Relaxed crystal structures

Sc6As5Te (C2/m), relaxed in r2SCAN:
{"group": "C2/m", "cell": {"a": 6.796, "b": 11.75, "c": 6.787, "beta": 109.54}, "sites": [["Sc", "4i", 0.2351, 0, 0.7575], ["Sc", "8j", 0.2376, 0.1755, 0.2404], ["As", "2a", 0, 0, 0], ["As", "4g", 0, 0.3384, 0], ["As", "4h", 0, 0.1674, 0.5], ["Te", "2d", 0, 0.5, 0.5]]}

Sc6GeTe5 (C2/m), relaxed in r2SCAN:
{"group": "C2/m", "cell": {"a": 7.162, "b": 12.394, "c": 7.142, "beta": 109.48}, "sites": [["Sc", "4i", 0.222, 0, 0.7648], ["Sc", "8j", 0.2266, 0.1512, 0.2292], ["Ge", "2a", 0, 0, 0], ["Te", "2d", 0, 0.5, 0.5], ["Te", "4g", 0, 0.335, 0], ["Te", "4h", 0, 0.1746, 0.5]]}

Na2Sc3Te6 (C2/m), relaxed in r2SCAN:
{"group": "C2/m", "cell": {"a": 7.101, "b": 12.347, "c": 8.105, "beta": 107.15}, "sites": [["Sc", "2a", 0, 0, 0], ["Sc", "4g", 0, 0.3321, 0], ["Na", "4h", 0, 0.166, 0.5], ["Te", "4i", 0.2619, 0, 0.7792], ["Te", "8j", 0.2424, 0.1654, 0.2223]]}

Sc5SnTe5 (C2/m), relaxed in r2SCAN:
{"group": "C2/m", "cell": {"a": 13.123, "b": 5.88, "c": 8.278, "beta": 108.4}, "sites": [["Sc", "2a", 0, 0, 0], ["Sc", "4i", 0.3388, 0, 0.1687], ["Sc", "4i", 0.3382, 0, 0.6703], ["Sn", "2b", 0, 0.5, 0], ["Te", "2d", 0, 0.5, 0.5], ["Te", "4i", 0.1682, 0, 0.3349], ["Te", "4i", 0.168, 0, 0.8337]]}

Sc6GeTe5 (P-62m), relaxed in r2SCAN:
{"group": "P-62m", "cell": {"a": 7.167, "c": 6.783}, "sites": [["Sc", "6i", 0.3073, 0, 0.2402], ["Ge", "1a", 0, 0, 0], ["Te", "2c", "1/3", "2/3", 0], ["Te", "3g", 0.6548, 0, 0.5]]}

Sc4SbTe3 (I4/mmm), relaxed in r2SCAN:
{"group": "I4/mmm", "cell": {"a": 5.879, "c": 11.818}, "sites": [["Sc", "4c", 0, 0.5, 0], ["Sc", "4e", 0, 0, 0.2402], ["Sb", "2a", 0, 0, 0], ["Te", "2b", 0, 0, 0.5], ["Te", "4d", 0, 0.5, 0.25]]}

Sc4SbTe3 (P63/mmc), relaxed in r2SCAN:
{"group": "P6_3/mmc", "cell": {"a": 4.173, "c": 27.224}, "sites": [["Sb", "2a", 0, 0, 0], ["Sc", "4f", "1/3", "2/3", 0.0583], ["Sc", "4f", "1/3", "2/3", 0.188], ["Te", "4f", "1/3", "2/3", 0.6247], ["Te", "2b", 0, 0, 0.25]]}

Sc4SbTe3 (P63/mmc), relaxed in r2SCAN:
{"group": "P6_3/mmc", "cell": {"a": 8.369, "c": 6.807}, "sites": [["Sc", "2a", 0, 0, 0], ["Sc", "6g", 0.5, 0, 0], ["Sb", "2d", "1/3", "2/3", 0.75], ["Te", "6h", 0.1661, 0.3322, 0.25]]}
